Relaxed surfaces of CeSiO (Cmcm)

Miller indices refer to the conventional cell with roughly a = 4.0 Å, b = 13.7 Å, c = 4.0 Å. A slab's termination, or an adsorbate's site, needn't be the most stable one. Unless it was free, the lattice is the bulk crystal's, which may come from another functional.

A (130) slab (16 Ce, 16 O and 16 Si atoms), relaxed in r2SCAN:
48
Lattice="7.8195 0 0 3.9042 9.1452 0 0 0 26.2067" pbc="T T F"
O 4.868 7.295 7.412
O 8.778 7.295 7.412
Ce 6.824 8.281 8.113
Ce 10.734 8.281 8.113
Ce 4.871 5.258 8.505
Ce 8.781 5.258 8.505
Si 2.919 2.747 8.597
Si 6.829 2.747 8.597
Si 0.965 1.493 8.798
Si 4.874 1.493 8.798
O 2.915 6.288 9.151
O 6.824 6.288 9.151
Si 4.867 9.034 10.664
Si 8.777 9.034 10.664
O 4.871 5.163 10.768
O 8.781 5.163 10.768
Ce 4.872 2.945 11.589
Ce 8.781 2.945 11.589
Ce 2.915 6.169 11.572
Ce 6.825 6.169 11.572
Si 2.918 0.261 11.952
Si 6.828 0.261 11.952
O 2.916 3.938 12.356
O 6.826 3.938 12.356
O 4.871 2.505 13.85
O 8.781 2.505 13.85
Si 4.869 6.182 14.255
Si 8.779 6.182 14.255
Ce 0.963 0.274 14.634
Ce 4.872 0.274 14.634
Ce 2.916 3.498 14.618
Ce 6.826 3.498 14.618
O 2.917 1.281 15.439
O 6.826 1.281 15.439
Si 2.915 6.554 15.542
Si 6.825 6.554 15.542
O 0.963 0.155 17.055
O 4.873 0.155 17.055
Si 2.913 4.95 17.409
Si 6.823 4.95 17.409
Si 4.869 3.697 17.61
Si 8.778 3.697 17.61
Ce 2.916 1.186 17.701
Ce 6.826 1.186 17.701
Ce 4.867 7.307 18.094
Ce 8.777 7.307 18.094
O 6.823 8.294 18.795
O 10.733 8.294 18.795

A (021) slab (16 Ce, 16 O and 16 Si atoms), relaxed in r2SCAN:
48
Lattice="7.9987 0 0 -2.0003 7.9362 0 0 0 28.0911" pbc="T T F"
Si 0.776 5.269 7.778
Si 3.198 5.274 7.77
O 0.028 1.625 8.064
O 4.008 1.703 8.097
Ce 6.04 2.669 8.625
Ce 1.989 2.59 8.669
Ce 5.999 7.517 9.144
Ce 2.024 7.665 9.213
O 1.981 0.543 9.711
O 6.045 0.642 9.701
Si -0.078 5.022 9.94
Si 4.085 5.018 9.923
Si 0.09 3.086 11.161
Si 3.954 3.071 11.151
O 6.006 7.599 11.448
O 2.018 7.609 11.497
Ce 1.991 0.705 12.11
Ce 6.024 0.724 12.102
Ce 6.011 5.507 12.524
Ce 2.004 5.535 12.578
O 4.02 6.554 13.133
O 0.001 6.564 13.15
Si 0.015 3.154 13.469
Si 3.955 3.152 13.463
Si 0 1.122 14.567
Si 4.059 1.125 14.572
O 6.012 5.648 14.885
O 1.994 5.658 14.902
Ce 0.003 6.705 15.512
Ce 4.009 6.677 15.458
Ce 1.99 3.552 15.933
Ce 6.022 3.571 15.925
O 3.995 4.603 16.539
O 0.007 4.614 16.588
Si -0.074 1.19 16.874
Si 4.06 1.205 16.884
Si 1.929 7.194 18.113
Si 6.091 7.19 18.095
O 1.969 3.634 18.335
O 6.032 3.733 18.325
Ce 3.989 4.548 18.822
Ce 0.015 4.695 18.892
Ce 1.973 1.608 19.411
Ce 6.025 1.685 19.366
O 4.005 2.573 19.939
O -0.013 2.651 19.971
Si 2.816 6.938 20.266
Si 5.237 6.944 20.258

A (150) slab (20 Ce, 20 O and 20 Si atoms), relaxed in r2SCAN with the first 18 atoms held:
60
Lattice="7.8195 0 0 -0.0036 12.15 0 0 0 26.9177" pbc="T T F"
Si 2.915 6.548 12.313
Si 6.825 6.548 12.313
O 0.958 11.422 12.333
O 4.868 11.422 12.333
Ce 0.956 9.101 12.492
Ce 4.866 9.101 12.492
Ce 2.916 0.001 13.39
Ce 6.826 0.001 13.39
O 2.911 9.831 13.549
O 6.82 9.831 13.549
Si 0.957 2.554 13.569
Si 4.866 2.554 13.569
Si 2.913 3.256 14.584
Si 6.823 3.256 14.584
O 0.956 8.13 14.605
O 4.866 8.13 14.605
Ce 0.954 5.81 14.764
Ce 4.864 5.81 14.764
O 0.961 6.045 7.821
O 4.87 6.045 7.821
Ce 0.96 3.884 8.053
Ce 4.87 3.884 8.053
O 2.916 4.379 8.946
O 6.825 4.379 8.946
Ce 2.911 6.811 8.88
Ce 6.821 6.811 8.88
Si 0.958 9.301 8.871
Si 4.868 9.301 8.871
O 0.963 2.489 9.825
O 4.873 2.489 9.825
Si 2.913 9.988 9.895
Si 6.823 9.988 9.895
Ce 0.963 0.232 10.319
Ce 4.873 0.232 10.319
O 2.916 0.997 11.238
O 6.825 0.997 11.238
Ce 2.914 3.337 11.16
Ce 6.823 3.337 11.16
Si 0.959 5.79 11.297
Si 4.869 5.79 11.297
Ce 2.91 8.854 15.591
Ce 6.82 8.854 15.591
O 2.911 6.551 15.884
O 6.82 6.551 15.884
Si 0.953 11.554 15.992
Si 4.863 11.554 15.992
O 0.955 4.869 16.989
O 4.865 4.869 16.989
Ce 0.956 2.505 17.188
Ce 4.866 2.505 17.188
Si 2.909 11.552 17.339
Si 6.818 11.552 17.339
Ce 2.911 5.563 17.908
Ce 6.821 5.563 17.908
O 2.91 3.237 18.128
O 6.82 3.237 18.128
Si 0.958 8.241 18.627
Si 4.868 8.241 18.627
Si 2.913 9.525 18.627
Si 6.823 9.525 18.627

A (041) slab (20 Ce, 20 O and 20 Si atoms, net moment 0.1 μB), relaxed in r2SCAN:
60
Lattice="7.9987 0 0 1.9972 10.4359 0 0 0 27.1438" pbc="T T F"
O 1.979 7.623 7.705
O 5.988 7.581 7.678
Si 0.795 2.48 7.783
Si 3.172 2.484 7.801
Ce 5.981 5.389 8.119
Ce 1.983 5.374 8.179
Si 4.406 0.641 8.517
Si 7.529 0.683 8.549
Ce 3.976 8.411 8.559
Ce 7.981 8.4 8.596
O 3.996 6.091 8.898
O 7.971 6.063 8.9
O 5.981 4.638 10.258
O 1.986 4.694 10.332
Si 2.073 10.282 10.662
Si 5.868 10.283 10.654
Ce 1.982 2.379 10.783
Ce 5.989 2.382 10.81
Si 1.997 8.003 11.08
Si 5.983 8.002 11.084
Ce 3.989 5.512 11.277
Ce 7.973 5.501 11.28
O 3.968 3.168 11.588
O 8.004 3.175 11.603
O 5.987 1.747 12.976
O 1.983 1.758 12.999
Ce 7.988 9.841 13.206
Ce 3.981 9.859 13.207
Si 2.024 7.333 13.309
Si 5.944 7.352 13.321
Si 2.016 5.046 13.744
Si 5.963 5.062 13.753
Ce 3.977 2.543 13.874
Ce 7.982 2.568 13.911
O 3.981 0.213 14.098
O 7.985 0.212 14.143
O 3.969 9.238 15.509
O 7.993 9.22 15.47
Ce 3.968 6.906 15.762
Ce 8.006 6.891 15.767
Si 2.043 4.381 15.979
Si 5.924 4.404 15.992
Ce 1.977 10.037 16.323
Ce 5.985 9.986 16.293
Si 1.97 2.112 16.486
Si 6.001 2.126 16.457
O 5.996 7.681 16.689
O 1.97 7.771 16.801
O 8.013 6.285 18.106
O 3.966 6.413 18.179
Ce 3.975 4.123 18.412
Ce 8.006 4.016 18.497
Si 2.78 1.453 18.629
Si 5.213 1.452 18.595
Ce 6.01 7.005 18.847
Ce 1.965 7.078 18.95
O 6.002 4.806 19.341
Si 4.829 9.689 19.307
Si 7.254 9.688 19.262
O 1.986 4.877 19.373
